Relaxed structures from a DFT study of one Bi atom on free-standing monolayer 1H-MoTe2 with one Te vacancy in the upper face

They can include metastable forms and reference structures, such as a clean host or a free molecule. Learned potentials proposed many of the starting structures, and made any amorphous part.

A slab (BiMo21Te41, net moment 1 μB), relaxed in r2SCAN+rVV10:
63
Lattice="15.928 3.0653 0 -10.6187 12.2614 0 0 0 18" pbc="T T F"
Te -0.001 0.003 7.081
Te -1.771 3.05 7.12
Te 1.771 3.05 7.12
Te 5.311 3.068 7.112
Te 8.842 3.07 7.108
Te 12.37 3.07 7.083
Te -3.538 6.126 7.114
Te 0 6.125 7.116
Te 3.535 6.13 7.114
Te 7.071 6.136 7.112
Te 10.609 6.137 7.114
Te -5.303 9.195 7.114
Te -1.766 9.189 7.106
Te 1.765 9.191 7.107
Te 5.305 9.205 7.121
Te 8.849 9.198 7.109
Te -7.064 12.264 7.079
Te -3.538 12.259 7.107
Te -0.004 12.261 7.117
Te 3.53 12.268 7.094
Te 7.083 12.272 7.1
Mo 1.778 0.962 8.891
Mo 14.15 4.026 8.889
Mo 0 4.085 8.91
Mo 3.545 4.085 8.908
Mo 7.081 4.093 8.908
Mo 10.62 4.086 8.902
Mo -5.31 7.148 8.909
Mo 12.38 7.149 8.909
Mo -1.77 7.152 8.91
Mo 1.769 7.155 8.911
Mo 5.303 7.154 8.911
Mo 8.837 7.159 8.911
Mo -3.526 10.216 8.905
Mo -0.001 10.208 8.908
Mo 3.521 10.234 8.903
Mo 7.088 10.232 8.904
Mo -7.072 10.252 8.897
Mo -5.316 13.278 8.901
Mo -1.78 13.289 8.904
Mo 1.77 13.316 8.898
Mo 5.3 13.324 8.866
Te -1.767 3.027 10.686
Te 1.767 3.028 10.687
Te 5.311 3.062 10.7
Te 8.849 3.068 10.702
Te 12.388 3.065 10.715
Te -3.538 6.125 10.706
Te -0.001 6.126 10.706
Te 3.535 6.126 10.708
Te 7.071 6.135 10.709
Te 10.61 6.131 10.701
Te -5.309 9.202 10.693
Te -1.768 9.193 10.709
Te 1.769 9.201 10.709
Te 5.304 9.212 10.694
Te 8.844 9.205 10.708
Te -7.081 12.26 10.716
Te -3.542 12.26 10.7
Te 0.001 12.266 10.689
Te 3.543 12.3 10.689
Te 7.071 12.304 10.681
Bi 0 0.005 10.921

A slab (BiMo21Te41, net moment 1 μB), relaxed in r2SCAN+rVV10:
63
Lattice="15.928 3.0653 0 -10.6187 12.2614 0 0 0 18" pbc="T T F"
Te -0.001 0.033 7.081
Te -1.763 3.083 7.12
Te 1.778 3.096 7.105
Te 5.316 3.102 7.109
Te 8.843 3.101 7.108
Te 12.375 3.095 7.079
Te -3.541 6.16 7.112
Te 0 6.16 7.113
Te 3.539 6.162 7.113
Te 7.076 6.171 7.112
Te 10.617 6.166 7.117
Te -5.309 9.228 7.112
Te -1.773 9.22 7.107
Te 1.764 9.222 7.105
Te 5.305 9.234 7.117
Te 8.848 9.233 7.114
Te -7.074 12.3 7.1
Te -3.543 12.291 7.11
Te -0.004 12.29 7.117
Te 3.527 12.286 7.078
Te 7.07 12.31 7.118
Mo 1.754 1.038 8.896
Mo 5.307 1.06 8.904
Mo 14.157 4.049 8.877
Mo -3.54 4.12 8.908
Mo 0.023 4.118 8.907
Mo 3.547 4.115 8.906
Mo 7.083 4.128 8.908
Mo 10.626 4.108 8.902
Mo -5.309 7.185 8.912
Mo -1.772 7.181 8.909
Mo 1.771 7.188 8.908
Mo 5.305 7.187 8.909
Mo 8.844 7.189 8.911
Mo -3.536 10.246 8.906
Mo -0.004 10.236 8.905
Mo -7.066 10.274 8.905
Mo 3.524 10.267 8.901
Mo 7.078 10.256 8.907
Mo -1.779 13.32 8.904
Mo 1.79 13.33 8.894
Mo 5.247 13.351 8.875
Te -1.752 3.056 10.676
Te 1.773 3.079 10.703
Te 5.314 3.1 10.703
Te 8.851 3.099 10.702
Te 12.4 3.085 10.708
Te -3.538 6.157 10.708
Te 0.001 6.16 10.702
Te 3.537 6.159 10.704
Te 7.076 6.169 10.708
Te 10.62 6.159 10.7
Te -5.309 9.232 10.703
Te -1.771 9.224 10.707
Te 1.767 9.23 10.704
Te 5.301 9.239 10.698
Te 8.844 9.237 10.708
Te -7.09 12.303 10.705
Te -3.544 12.292 10.701
Te 0.004 12.295 10.684
Te 3.532 12.315 10.708
Te 7.053 12.336 10.674
Bi 0.003 0.035 10.923

A slab (BiMo21Te41, net moment 1 μB), relaxed in r2SCAN+rVV10:
63
Lattice="15.928 3.0653 0 -10.6187 12.2614 0 0 0 18" pbc="T T F"
Bi 5.315 15.305 5.886
Te -1.785 3.111 8.402
Te 1.782 3.112 8.404
Te 12.331 3.051 8.377
Te -7.029 12.247 8.374
Te 3.522 12.24 8.405
Te 7.092 12.238 8.407
Te 5.298 3.058 8.548
Te 8.826 3.064 8.473
Te -3.545 6.146 8.468
Te -0.001 6.127 8.543
Te 3.546 6.149 8.476
Te 7.073 6.131 8.486
Te 10.621 6.126 8.55
Te -5.317 9.199 8.544
Te -1.769 9.195 8.47
Te 1.763 9.192 8.474
Te 8.849 9.185 8.479
Te -3.526 12.254 8.467
Te 0.007 12.263 8.544
Te 5.306 9.208 8.553
Te -0.003 0.024 8.804
Mo 1.973 1.093 10.191
Mo 13.951 4.16 10.191
Mo 5.305 13.132 10.208
Mo -0.002 3.999 10.268
Mo 10.627 3.997 10.279
Mo -3.473 4.126 10.277
Mo 3.47 4.124 10.279
Mo 7.111 4.108 10.295
Mo -5.314 7.099 10.29
Mo 5.307 7.114 10.3
Mo -1.818 7.18 10.289
Mo 1.815 7.18 10.292
Mo 8.805 7.171 10.296
Mo -3.492 10.246 10.287
Mo 0 10.164 10.29
Mo -7.172 10.276 10.26
Mo 3.475 10.273 10.286
Mo 7.135 10.27 10.286
Mo -5.323 13.19 10.277
Mo -1.817 13.312 10.288
Mo 1.859 13.341 10.262
Te 5.282 3.044 12.023
Te -0.003 6.105 12.025
Te 10.64 6.114 12.023
Te -5.338 9.213 12.016
Te 5.305 9.226 12.035
Te 0.027 12.278 12.018
Te -1.755 3.015 12.086
Te 1.749 3.013 12.085
Te 8.848 3.063 12.106
Te 12.427 3.057 12.111
Te -3.539 6.129 12.107
Te 3.535 6.129 12.112
Te 7.075 6.129 12.114
Te -1.771 9.196 12.109
Te 1.77 9.203 12.108
Te 8.845 9.2 12.109
Te -7.123 12.25 12.112
Te -3.543 12.259 12.102
Te 3.561 12.32 12.101
Te 7.052 12.317 12.096

A slab (BiMo21Te41, net moment 1 μB), relaxed in r2SCAN+rVV10:
63
Lattice="15.928 3.0653 0 -10.6187 12.2614 0 0 0 18" pbc="T T F"
Bi 0.003 2.225 5.648
Te 5.308 15.313 8.486
Te -1.793 3.033 8.69
Te 1.791 3.028 8.695
Te 5.322 3.068 8.747
Te 8.86 3.073 8.747
Te 12.415 3.094 8.69
Te -3.551 6.122 8.738
Te 0 6.123 8.718
Te 3.545 6.115 8.748
Te 10.607 6.139 8.749
Te -5.32 9.194 8.725
Te -1.773 9.193 8.733
Te 1.778 9.192 8.737
Te -7.105 12.286 8.685
Te -3.546 12.267 8.735
Te 0.003 12.262 8.723
Te 3.579 12.261 8.695
Te 7.03 12.263 8.702
Te 7.078 6.128 8.768
Te 5.306 9.181 8.751
Te 8.832 9.197 8.753
Mo 1.619 0.93 10.402
Mo 14.313 4.006 10.402
Mo 5.3 13.447 10.426
Mo 5.279 1.02 10.52
Mo -0.003 4.029 10.466
Mo 3.536 4.058 10.537
Mo 10.653 4.091 10.527
Mo -1.773 7.138 10.522
Mo 1.77 7.138 10.53
Mo 12.392 7.132 10.531
Mo -5.32 7.155 10.535
Mo -7.131 10.243 10.476
Mo -3.551 10.221 10.523
Mo 0.007 10.219 10.523
Mo 3.551 10.234 10.526
Mo 7.055 10.238 10.535
Mo -1.764 13.286 10.53
Mo 1.817 13.306 10.474
Mo 7.09 4.078 10.555
Mo 5.298 7.144 10.557
Mo 8.846 7.159 10.558
Te -1.706 2.945 12.263
Te 1.701 2.934 12.259
Te 5.3 3.043 12.339
Te 8.89 3.058 12.333
Te 12.539 3.073 12.259
Te -3.536 6.118 12.323
Te -0.005 6.071 12.293
Te 3.515 6.1 12.339
Te 10.636 6.123 12.34
Te -5.357 9.226 12.298
Te -1.772 9.192 12.313
Te 1.775 9.202 12.319
Te 5.298 9.211 12.341
Te 8.832 9.227 12.339
Te -7.221 12.267 12.263
Te -3.558 12.262 12.316
Te 0.045 12.283 12.296
Te 3.604 12.368 12.273
Te 7 12.377 12.272
Te 7.077 6.126 12.352

A slab (Mo21Te41), relaxed in r2SCAN+rVV10:
62
Lattice="15.928 3.0653 0 -10.6187 12.2614 0 0 0 18" pbc="T T F"
Te -0.002 0 7.075
Te -1.783 3.029 7.269
Te 1.781 3.022 7.274
Te 5.318 3.068 7.326
Te 8.86 3.075 7.323
Te 12.419 3.099 7.274
Te -3.545 6.123 7.314
Te 0 6.125 7.308
Te 3.54 6.116 7.323
Te 7.077 6.131 7.337
Te 10.611 6.139 7.326
Te -5.318 9.198 7.308
Te -1.772 9.197 7.312
Te 1.777 9.198 7.314
Te 5.304 9.187 7.326
Te 8.833 9.203 7.323
Te -7.108 12.29 7.268
Te -3.547 12.269 7.314
Te 0.002 12.267 7.308
Te 3.576 12.27 7.268
Te 7.033 12.272 7.274
Mo 1.624 0.93 8.994
Mo 14.308 4.01 8.994
Mo 5.3 13.453 8.994
Mo 5.279 1.019 9.101
Mo -0.002 4.03 9.056
Mo 3.524 4.057 9.106
Mo 7.091 4.085 9.128
Mo 10.652 4.091 9.106
Mo -1.775 7.146 9.104
Mo 1.774 7.148 9.11
Mo 5.299 7.142 9.128
Mo 12.404 7.131 9.101
Mo -5.319 7.151 9.11
Mo 8.843 7.166 9.128
Mo -7.132 10.248 9.056
Mo -3.547 10.225 9.104
Mo 0.007 10.22 9.104
Mo 3.549 10.244 9.101
Mo 7.058 10.246 9.106
Mo -1.77 13.292 9.11
Mo 1.819 13.313 9.056
Te 1.704 2.937 10.846
Te 12.532 3.075 10.846
Te 6.997 12.382 10.846
Te -1.708 2.95 10.85
Te 5.297 3.05 10.909
Te 8.885 3.064 10.912
Te -3.535 6.116 10.899
Te -0.002 6.08 10.873
Te 3.517 6.1 10.912
Te 7.078 6.131 10.925
Te 10.637 6.13 10.909
Te -5.356 9.224 10.873
Te -1.772 9.197 10.897
Te 1.779 9.21 10.899
Te 5.299 9.214 10.909
Te 8.83 9.23 10.912
Te -7.215 12.265 10.851
Te -3.559 12.265 10.899
Te 0.044 12.288 10.873
Te 3.607 12.376 10.851
